Relaxed structures: amorphous Al34Hf26Ti26Sc14 oxide

A learned potential made each cell by melting and quenching, and DFT then relaxed it at 0 K.

A cell of the glass, with its volume free (Al13Hf9O65Sc5Ti10), relaxed in r2SCAN+rVV10:
102
Lattice="10.5665 0 0 0 10.5665 0 0 0 10.5665" pbc="T T T"
Hf 1.888 8.074 0.101
O 1.056 9.95 0.196
O 7.121 1.074 0.327
Al 9.99 0.011 0.394
Ti 2.487 0.718 0.479
Sc 1.84 4.171 0.484
O 9.591 5.252 0.581
O 8.76 9.333 0.587
O 1.525 2.234 0.844
O 7.392 3.545 0.768
O 1.744 6.177 0.831
O 4.682 6.68 0.914
O 5.855 9.217 0.936
O 4.186 0.835 0.955
O 7.605 6.99 1.042
O 0.072 7.85 1.581
O 9.621 1.122 1.711
Al 8.137 5.021 1.731
Ti 8.018 2.011 1.775
O 2.97 8.698 1.799
Ti 4.783 8.17 1.933
Ti 8.788 8.065 1.995
Ti 0.322 6.016 2.141
O 0.948 4.305 2.32
O 1.853 0.569 2.458
Sc 0.666 2.329 2.729
O 8.897 3.448 2.689
O 6.634 4.76 2.822
O 9.044 6.166 2.893
O 6.703 1.789 3.017
O 4.497 9.947 3.445
O 8.231 8.908 3.516
Ti 2.511 9.839 3.472
O 5.554 7.573 3.609
Al 5.476 0.784 3.764
Al 5.939 3.48 3.968
Al 6.252 6.024 3.971
O 0.529 6.548 4.062
O 4.612 2.256 4.21
O 0.837 9.289 4.275
O 10.082 1.808 4.403
O 1.849 2.992 4.384
Al 8.967 3.15 4.435
O 3.066 8.128 4.439
O 5.004 4.923 4.683
Al 9.402 6.207 4.737
Al 1.458 7.72 4.916
O 7.631 6.19 5.021
O 2.573 0.448 5.052
O 9.906 4.479 5.091
Al 7.731 9.526 5.076
O 6.206 0.011 5.182
Al 3.143 2.114 5.181
O 7.343 3.199 5.154
Hf 4.797 8.732 5.3
Sc 0.437 0.311 5.436
O 8.898 10.545 5.838
O 2.466 5.462 5.902
Hf 1.082 3.918 6.017
O 6.754 8.417 6.116
O 9.422 7.416 6.227
Al 4.315 5.487 6.26
O 4.253 7.274 6.671
O 1.413 7.763 6.667
O 2.681 2.784 6.779
O 5.199 2.489 6.899
O 6.024 5.317 6.905
O 4.299 9.786 7.032
Hf 7.46 6.744 7.072
O 0.101 2.144 7.179
Hf 7.082 3.628 7.155
O 8.538 4.988 7.246
O 0.335 9.951 7.308
Sc 5.757 0.61 7.373
O 0.621 5.285 7.59
Ti 2.1 6.383 7.636
Ti 10.226 8.259 7.721
Hf 9.196 0.556 7.759
O 7.462 1.596 7.849
O 3.696 4.973 7.935
O 8.705 9.322 8.433
Hf 3.885 2.915 8.485
Ti 4.464 8.602 8.477
O 8.642 6.912 8.82
Al 0.769 2.132 8.884
O 5.941 7.182 8.851
O 8.428 3.436 9.041
O 5.981 9.721 9.005
O 5.89 3.997 9.051
Hf 9.645 5.075 9.082
O 0.69 7.455 9.054
O 2.44 1.581 9.187
O 3.207 7.038 9.175
O 5.244 1.532 9.27
O 10.05 1.083 9.548
O 0.674 3.775 9.477
Hf 4.717 5.692 9.718
O 3.423 9.396 9.744
Ti 6.954 2.635 9.8
Sc 7.445 8.306 9.929
O 3.669 4.035 10.301
Al 5.505 0.158 10.517

A cell of the glass, with its volume free (Al12Hf10O65Sc6Ti9), relaxed in r2SCAN+rVV10:
102
Lattice="10.6303 0 0 0 10.6303 0 0 0 10.6303" pbc="T T T"
O 8.057 7.739 0.074
Ti 3.353 4.522 0.216
Ti 10.43 1.299 0.287
O 0.376 7.054 0.252
Hf 5.961 7.995 0.475
O 8.789 0.978 0.875
Sc 8.741 9.505 0.858
O 6.716 9.778 1.037
Ti 10.062 5.318 1.1
Al 5.579 0.49 1.241
O 6.458 2.034 1.223
O 1.268 4.779 1.17
O 10.15 3.166 1.414
O 1.883 8.922 1.371
O 1.215 1.106 1.523
O 3.585 5.911 1.46
O 3.198 3.325 1.677
Sc 1.779 6.914 1.748
O 4.465 8.622 1.771
Sc 8.149 2.803 1.912
O 8.374 5.042 1.888
O 6.252 6.844 2.127
Hf 1.322 2.974 2.381
O 4.409 0.582 2.506
O 10.545 6.423 2.571
O 9.111 9.283 2.736
Sc 2.522 10.214 2.796
Al 7.033 5.552 3.055
Sc 3.564 4.791 3.237
O 8.537 1.481 3.471
Hf 4.851 7.719 3.455
O 2.827 6.858 3.646
O 2.493 1.527 3.849
O 7.156 3.882 3.801
Al 4.262 1.589 3.906
O 1.748 4.18 3.942
Al 9.618 5.923 3.945
O 4.552 3.255 4.036
O 5.372 5.638 4.107
O 7.998 6.534 4.232
Hf 9.486 10.416 4.222
O 9.686 4.212 4.295
O 0.849 10.261 4.253
O 3.575 9.319 4.373
O 6.185 8.8 4.588
O 0.022 2.046 4.814
Al 5.74 4.046 5.027
Hf 8.473 2.686 5.104
O 0.015 6.303 5.316
Al 7.49 7.83 5.327
O 4.818 0.943 5.444
Ti 1.431 1.179 5.367
Ti 2.651 7.243 5.445
O 9.067 8.693 5.551
Hf 0.625 4.241 5.728
Al 4.82 9.791 5.663
O 4.37 7.452 5.836
O 8.579 0.651 5.955
O 6.648 2.773 5.973
O 2.387 5.56 6.104
Al 10.364 7.719 6.287
O 1.387 8.335 6.331
O 1.934 2.793 6.515
O 9.563 3.377 6.739
O 4.683 3.97 6.746
Al 5.166 2.171 6.915
O 6.99 7.197 6.912
O 1.291 0.28 7.014
O 6.13 9.762 7.013
O 3.743 9.378 7.301
Ti 7.852 10.337 7.422
Al 2.002 9.421 7.653
Ti 2.816 4.771 7.837
Hf 5.205 7.813 7.78
O 3.981 1.256 7.858
O 0.782 4.793 7.905
O 10.053 7.045 7.852
O 4.246 6.023 7.995
O 7.796 4.978 8.184
Sc 2.06 1.775 8.332
O 8.452 8.946 8.311
O 6.016 2.718 8.49
Hf 5.818 4.738 8.528
Hf 9.474 3.759 8.686
O 7.814 0.839 8.804
Hf 8.23 6.977 8.828
O 1.497 8.285 8.944
Al 4.239 10.493 8.963
O 2.963 3.443 9.109
Ti 0.744 6.506 9.177
O 0.172 2.254 9.331
O 6.203 6.747 9.332
O 2.448 10.513 9.391
O 2.408 5.791 9.537
O 4.881 8.877 9.507
O 9.701 5.451 9.819
Ti 6.827 1.907 9.906
O 5.176 0.757 10.174
O 8.152 3.18 10.157
O 5.076 4.487 10.368
Al 1.435 9.367 10.37
O 10.49 10.116 10.432

A cell of the glass, with its volume free (Al12Hf10O64Sc4Ti10), relaxed in r2SCAN+rVV10:
100
Lattice="10.2787 0 0 0 10.2787 0 0 0 10.2787" pbc="T T T"
O 0.671 6.246 0.241
O 7.428 0.652 0.266
O 2.168 3.785 0.464
O 9.88 1.156 0.666
Hf 3.993 4.938 0.73
O 4.497 6.858 0.722
O 0.319 8.834 0.653
O 5.532 9.365 0.668
Ti 8.915 9.775 0.803
Hf 6.634 7.019 1.093
O 5.934 4.952 1.19
Ti 5.794 0.714 1.342
O 4.158 2.004 1.345
O 2.251 10.16 1.548
O 7.946 2.947 1.621
Ti 9.69 5.816 1.568
Sc 3.95 8.569 1.802
O 7.92 8.581 1.835
Al 1.798 3.827 2.2
O 0.125 4.302 2.33
Al 7.053 4.261 2.343
O 7.958 5.804 2.293
Al 3.055 1.112 2.563
Sc 9.549 2.199 2.58
O 3.309 4.586 2.666
O 10.222 7.111 2.734
O 5.658 7.641 2.804
Hf 0.964 9.011 2.78
O 4.538 0.129 2.858
O 6.889 0.562 2.879
O 9.559 10.237 2.869
O 1.679 2.285 2.991
O 2.606 7.86 3.08
Al 8.034 9.497 3.475
O 6.237 4.258 3.919
O 2.109 0.141 4.009
O 9.018 2.507 4.39
O 3.897 2.141 4.47
Al 9.816 6.924 4.511
Al 5.346 7.434 4.502
O 8.445 8.111 4.548
Sc 4.231 4.438 4.597
Hf 5.675 0.712 4.661
O 3.943 6.397 4.696
Al 2.393 7.257 4.782
O 0.724 8.372 4.752
Ti 2.201 1.604 4.985
O 1.113 6.034 5.039
O 9.082 5.42 5.139
O 4.94 9.079 5.127
O 7.569 0.045 5.154
O 6.391 6.525 5.562
Hf 7.311 4.647 5.689
O 6.831 2.456 5.83
O 0.869 2.544 5.944
O 2.737 4.485 6.097
Al 8.392 8.953 6.135
Hf 8.798 1.733 6.2
O 9.801 10.232 6.171
Hf 0.48 4.633 6.344
O 2.652 8.28 6.276
O 2.299 0.473 6.602
O 5.043 0.746 6.606
O 5.259 4.134 6.649
Ti 0.905 9.054 6.606
Al 3.926 9.557 6.611
O 8.909 3.711 6.977
O 9.699 7.911 7.002
O 7.041 8.608 7.19
Al 6.283 7.006 7.37
O 7.476 5.733 7.54
Hf 5.782 2.358 7.638
O 4.577 6.383 7.601
Ti 3.647 4.625 7.68
Ti 1.552 1.904 7.817
O 3.567 2.492 7.795
O 7.544 1.148 7.97
O 1.538 3.767 8.111
O 0.05 5.717 8.114
O 10.09 1.623 8.195
O 4.519 9.015 8.173
O 1.082 9.026 8.509
Ti 8.443 4.852 8.791
Sc 6.512 9.629 8.881
O 7.221 3.503 9.019
Ti 4.125 7.459 9.143
Hf 9.985 7.59 9.093
O 2.884 5.726 9.215
O 6.133 7.437 9.298
O 2.198 1.054 9.424
O 5.24 1.196 9.423
O 4.588 3.811 9.411
O 8.528 8.963 9.442
Al 1.12 4.788 9.526
Hf 8.645 2.091 9.626
Ti 3.741 2.13 9.747
O 9.742 3.873 9.827
O 8.452 6.301 10.122
Al 1.736 9.712 10.103
O 2.96 8.463 10.195

A cell of the glass, with its volume free (Al13Hf9O63Sc5Ti9), relaxed in r2SCAN+rVV10:
99
Lattice="10.416 0 0 0 10.416 0 0 0 10.416" pbc="T T T"
O 1.046 1.601 0.036
Sc 3.042 8.242 0.236
O 9.3 9.789 0.252
Hf 4.698 5.651 0.449
Al 4.939 0.22 0.475
O 5.683 1.882 0.529
Al 0.515 3.158 0.558
O 2.784 6.245 0.757
O 0.891 7.691 0.765
O 4.054 3.664 0.852
Al 2.146 0.562 1.018
Hf 8.2 4.995 1.019
O 7.467 6.902 1.037
O 4.945 7.634 1.135
O 6.462 9.843 1.112
O 9.359 3.229 1.236
Ti 10.166 8.854 1.554
O 3.596 9.953 1.592
O 1.412 4.146 1.695
Ti 1.32 6.147 1.943
O 0.872 10.182 2.15
O 9.849 5.896 2.174
Hf 5.416 3.13 2.296
O 7.333 3.627 2.337
O 5.305 5.392 2.416
Al 6.829 0.218 2.578
O 2.436 1.575 2.58
Sc 6.374 7.416 2.631
Al 8.818 2.71 2.909
O 5.438 1.215 3.031
O 9 8.638 3.007
O 8.257 0.991 3.188
Ti 2.006 3.48 3.338
O 0.986 7.682 3.25
O 0.153 2.352 3.422
O 2.464 5.576 3.412
Al 0.97 0.817 3.559
O 3.799 3.401 3.608
Hf 3.824 0.165 3.741
O 6.613 9.31 3.758
O 7.971 6.167 3.993
Ti 9.588 7.008 4.008
O 3.445 8.645 4.115
Hf 4.419 5.331 4.281
O 5.574 7.021 4.485
O 8.694 3.494 4.596
O 5.891 4.028 4.602
Ti 2.082 7.555 4.803
O 2.262 0.699 4.87
Hf 8.421 9.924 4.851
O 10.357 0.295 5.006
O 1.48 3.58 5.109
O 0.452 6.216 5.166
Hf 7.458 4.809 5.505
O 9.354 8.249 5.466
Ti 5.6 8.622 5.462
O 4.903 10.397 5.524
Sc 9.988 2.401 5.595
O 3.292 6.399 5.643
Al 0.982 4.902 6.142
Al 1.365 0.007 6.242
O 8.162 1.216 6.15
O 1.547 8.61 6.254
O 7.233 8.966 6.295
O 8.308 6.178 6.799
O 10.199 3.897 6.939
O 5.68 5.483 6.868
O 4.726 8.267 7.005
Al 8.627 7.926 7.169
O 2.073 5.316 7.416
O 7.635 3.714 7.465
O 0.513 0.898 7.634
Hf 3.95 6.392 7.626
O 2.682 10.319 7.589
Sc 4.652 10.281 7.638
Ti 7.428 1.808 7.755
O 10.056 8.84 8.087
O 5.588 1.758 8.189
Al 1.498 8.77 8.221
O 2.82 2.571 8.403
O 7.736 0.003 8.534
Al 9.47 3.79 8.52
Hf 7.027 5.682 8.453
Al 2.208 4.168 8.679
O 2.676 7.585 8.736
O 7.693 7.612 8.681
Al 1.97 1.061 8.886
O 8.957 2.099 8.89
Ti 9.438 0.105 8.995
O 3.877 4.708 9.073
O 5.357 6.744 9.2
O 0.654 4.003 9.449
O 8.773 5.078 9.503
O 4.881 9.503 9.505
Ti 4.488 2.735 9.65
O 1.737 9.778 9.821
Sc 6.508 8.337 10.095
O 3.498 1.17 10.154
O 6.413 4.581 10.25

A cell of the glass, with its volume free (Al12Hf9O63Sc6Ti9), relaxed in r2SCAN+rVV10:
99
Lattice="10.4803 0 0 0 10.4803 0 0 0 10.4803" pbc="T T T"
O 1.029 8.869 0.169
O 5.433 4.955 0.377
O 0.625 1.459 0.49
O 9.027 2.899 0.493
O 2.624 4.388 0.491
Al 2.837 8.386 0.581
O 4.636 8.653 0.662
Hf 7.404 4.104 1.025
O 3.899 1.792 1.119
O 9.171 7.345 1.141
Al 8.257 8.806 1.247
Al 10.142 5.942 1.384
O 9.264 10.196 1.368
Ti 0.593 10.256 1.388
O 2.489 9.747 1.828
O 3.217 7.099 1.876
Ti 10.399 2.662 2.108
O 9.248 4.623 2.096
O 6.743 8.982 2.097
Hf 2.728 5.235 2.346
O 0.907 6.373 2.485
O 6.457 1.667 2.637
O 1.248 3.69 2.582
Ti 4.571 1.9 2.716
Sc 4.77 8.254 2.708
O 0.785 1.061 2.912
O 4.238 3.788 2.998
O 6.889 4.598 2.982
O 4.68 10.391 3.102
Ti 6.556 -0.001 3.36
O 0.437 9.235 3.353
O 9.31 2.383 3.628
Al 0.24 7.511 3.676
Hf 2.434 10.259 3.734
O 4.746 6.39 3.839
O 9.069 6.924 3.899
O 3.191 1.625 3.989
O 8.256 9.838 4.003
Sc 8.725 4.655 4.103
O 3.328 8.574 4.325
Hf 9.887 0.473 4.399
Ti 5.769 5.035 4.401
O 2.499 5.227 4.384
O 5.977 8.76 4.612
Sc 2.88 3.355 4.87
Ti 3.019 6.889 5.01
O 1.19 7.236 5.122
Hf 7.851 8.029 5.112
O 6.241 0.813 5.216
O 7.061 6.045 5.372
O 1.205 0.263 5.451
O 7.483 3.577 5.512
O 4.744 4.046 5.672
O 0.972 3.001 5.798
O 9.627 5.088 5.874
O 9.546 8.714 5.992
Al 7.365 1.908 6.053
Al 5.75 9.8 6.053
O 8.92 1.038 6.173
O 3.382 2.215 6.602
O 3.852 6.71 6.56
Sc 0.146 7.167 6.855
O 7.165 9.147 6.866
Hf 1.579 1.519 6.973
Al 0.178 4.09 6.999
Ti 7.964 4.824 7.016
O 4.409 9.789 7.192
Ti 4.773 3.316 7.406
O 6.352 2.066 7.542
O 1.114 5.498 7.509
O 1.714 8.353 7.491
Sc 8.89 9.874 7.571
O 8.598 6.435 7.823
O 9.07 3.601 7.905
O 6.302 4.723 7.927
Hf 3.615 7.948 8.044
O 0.441 0.362 8.331
O 0.983 2.987 8.367
O 3.83 4.39 8.582
O 9.959 8.367 8.642
Al 4.242 0.243 8.746
O 4.19 1.959 8.892
O 5.481 7.38 8.946
Al 1.101 9.253 8.913
O 8.371 0.891 8.974
Al 6.73 1.443 9.195
Sc 1.912 5.302 9.296
O 2.939 9.708 9.281
Hf 9.939 2.067 9.407
Al 6.042 5.75 9.369
O 5.826 10.407 9.441
Ti 9.012 7.002 9.591
O 2.764 7.079 9.658
Al 5.967 8.735 10.046
O 0.01 5.819 10.123
O 7.695 8.476 10.053
O 7.688 5.617 10.157
O 6.384 2.688 10.378
Hf 4.26 3.342 10.404

A cell of the glass, with its volume free (Al12Hf10O64Sc4Ti10), relaxed in r2SCAN+rVV10:
100
Lattice="10.3959 0 0 0 10.3959 0 0 0 10.3959" pbc="T T T"
O 10.085 9.182 0.043
O 4.619 5.109 0.176
O 9.938 4.663 0.25
O 6.145 2.096 0.488
O 9.216 1.591 0.679
O 2.317 3.794 0.67
Al 7.557 1.095 0.91
Sc 0.989 0.182 1.045
Hf 3.53 8.892 1.013
O 7.264 9.726 1.115
O 2.944 0.892 1.161
Al 4.733 1.073 1.344
Ti 8.453 4.886 1.368
O 8.551 6.603 1.448
O 6.568 4.655 1.733
Hf 8.812 8.544 1.674
O 0.876 2.128 1.857
Al 2.611 2.535 1.906
Ti 5.176 6.02 1.851
O 4.432 2.686 2.045
O 3.48 7.041 2.001
O 6.013 7.513 2.096
O 1.789 9.049 2.082
O 4.777 9.913 2.344
O 9.882 10.184 2.524
O 7.571 1.682 2.786
O 9.384 3.982 2.789
Hf 9.712 1.794 3.107
O 10.027 7.758 3.251
Al 5.889 8.886 3.343
O 4.492 5.303 3.504
O 7.71 8.647 3.507
Al 4.394 3.549 3.552
Al 0.741 9.245 3.632
O 2.69 3.016 3.662
Hf 2.88 6.829 3.96
O 1.193 0.621 4.099
Al 10.326 4.644 4.208
Ti 6.952 1.598 4.549
O 1.421 5.521 4.527
O 6.166 10.372 4.52
O 5.472 2.762 4.648
Ti 8.69 7.566 4.61
O 4.798 8.072 4.566
O 0.202 2.939 4.703
O 1.98 8.422 4.691
O 9.1 5.739 4.825
O 8.813 0.958 4.899
O 6.897 6.515 4.89
Ti 2.081 1.876 5.073
O 10.172 8.983 5.366
Al 5.23 6.558 5.611
O 3.609 1.114 5.666
O 7.916 3.213 5.656
Ti 7.524 5.029 5.843
O 3.47 6.313 5.811
Al 8.879 9.959 6.041
Sc 4.889 9.954 6.105
O 5.676 4.808 6.184
O 2.912 3.557 6.254
O 7.942 8.492 6.304
Al 1.343 8.65 6.365
Hf 9.676 2.466 6.572
Hf 4.792 2.973 6.696
O 6.027 1.306 6.767
O 1.13 1.522 6.763
O 10.293 4.521 6.761
Hf 1.947 5.212 6.805
O 3.022 9.282 6.978
O 5.501 7.382 7.196
O 8.889 0.711 7.303
O 7.914 5.865 7.449
O 1.607 7.233 7.437
Al 7.236 7.548 7.659
O 0.526 9.455 7.868
O 5.391 9.692 8.087
Hf 2.271 0.498 8.157
O 3.842 1.684 8.303
O 3.534 5.637 8.251
Hf 3.778 7.729 8.304
O 5.754 3.204 8.55
O 9.526 2.837 8.589
Ti 5.709 1.093 8.725
Hf 9.4 4.948 8.663
O 1.342 4.517 8.782
O 9.905 6.849 8.999
Sc 9.402 0.483 9.153
Ti 0.739 8.049 9.198
O 7.497 8.171 9.222
O 7.372 0.56 9.415
O 0.985 1.143 9.568
O 2.523 9.303 9.575
O 7.651 4.606 9.881
Ti 2.707 5.221 9.889
Al 6.258 9.159 9.905
O 4.815 7.908 10.032
O 2.124 6.941 10.06
O 4.977 0.026 10.311
Sc 0.517 3.002 10.322
Ti 6.027 3.901 10.261
